Relaxed crystal structures

Sc2Fe (I4/mmm), relaxed in r2SCAN:
{"group": "I4/mmm", "cell": {"a": 3.136, "c": 11.348}, "sites": [["Sc", "4e", 0, 0, 0.3698], ["Fe", "2a", 0, 0, 0]]}

Gd2Cu (I4/mmm), relaxed in r2SCAN:
{"group": "I4/mmm", "cell": {"a": 3.535, "c": 11.993}, "sites": [["Gd", "4e", 0, 0, 0.3578], ["Cu", "2a", 0, 0, 0]]}
